Relaxed crystal structures

NaIr3B2 (P6/mmm), relaxed in r2SCAN:
{"group": "P6/mmm", "cell": {"a": 5.631, "c": 2.841}, "sites": [["Na", "1a", 0, 0, 0], ["Ir", "3g", 0.5, 0, 0.5], ["B", "2c", "1/3", "2/3", 0]]}

PaIr3B (Pm-3m), relaxed in r2SCAN:
{"group": "Pm-3m", "cell": {"a": 4.251}, "sites": [["Pa", "1a", 0, 0, 0], ["Ir", "3c", 0, 0.5, 0.5], ["B", "1b", 0.5, 0.5, 0.5]]}

Ir2Pt2B (P63/mmc), relaxed in r2SCAN:
{"group": "P6_3/mmc", "cell": {"a": 2.786, "c": 19.694}, "sites": [["B", "2c", "1/3", "2/3", 0.25], ["Ir", "4e", 0, 0, 0.177], ["Pt", "4f", "1/3", "2/3", 0.0583]]}

Ir4PtB2 (R-3m), relaxed in r2SCAN:
{"group": "R-3m", "cell": {"a": 2.777, "c": 38.798}, "sites": [["Ir", "6c", 0, 0, 0.6975], ["Ir", "6c", 0, 0, 0.7726], ["B", "6c", 0, 0, 0.4021], ["Pt", "3b", 0, 0, 0.5]]}

Ir4PtB2 (P-3m1), relaxed in r2SCAN:
{"group": "P-3m1", "cell": {"a": 2.78, "c": 12.894}, "sites": [["Ir", "2d", "1/3", "2/3", 0.0926], ["Ir", "2d", "1/3", "2/3", 0.3178], ["B", "2c", 0, 0, 0.2065], ["Pt", "1b", 0, 0, 0.5]]}

Ir6PtB3 (P-6m2), relaxed in PBEsol:
{"group": "P-6m2", "cell": {"a": 2.754, "c": 18.307}, "sites": [["B", "1a", 0, 0, 0], ["Ir", "2h", "1/3", "2/3", 0.0807], ["Ir", "2i", "2/3", "1/3", 0.2107], ["B", "2g", 0, 0, 0.2917], ["Ir", "2i", "2/3", "1/3", 0.3713], ["Pt", "1b", 0, 0, 0.5]]}

Ir6PtB3 (R3m), relaxed in PBEsol:
{"group": "R3m", "cell": {"a": 2.753, "c": 54.916}, "sites": [["B", "3a", 0, 0, 0], ["B", "3a", 0, 0, 0.0974], ["B", "3a", 0, 0, 0.9028], ["Ir", "3a", 0, 0, 0.3603], ["Ir", "3a", 0, 0, 0.3064], ["Ir", "3a", 0, 0, 0.737], ["Ir", "3a", 0, 0, 0.5964], ["Ir", "3a", 0, 0, 0.7906], ["Ir", "3a", 0, 0, 0.5428], ["Pt", "3a", 0, 0, 0.1666]]}

Ir6PtB3 (R3m), relaxed in r2SCAN:
{"group": "R3m", "cell": {"a": 2.776, "c": 54.743}, "sites": [["B", "3a", 0, 0, 0], ["B", "3a", 0, 0, 0.0973], ["B", "3a", 0, 0, 0.9028], ["Ir", "3a", 0, 0, 0.36], ["Ir", "3a", 0, 0, 0.3066], ["Ir", "3a", 0, 0, 0.737], ["Ir", "3a", 0, 0, 0.5963], ["Ir", "3a", 0, 0, 0.7902], ["Ir", "3a", 0, 0, 0.5431], ["Pt", "3a", 0, 0, 0.1666]]}
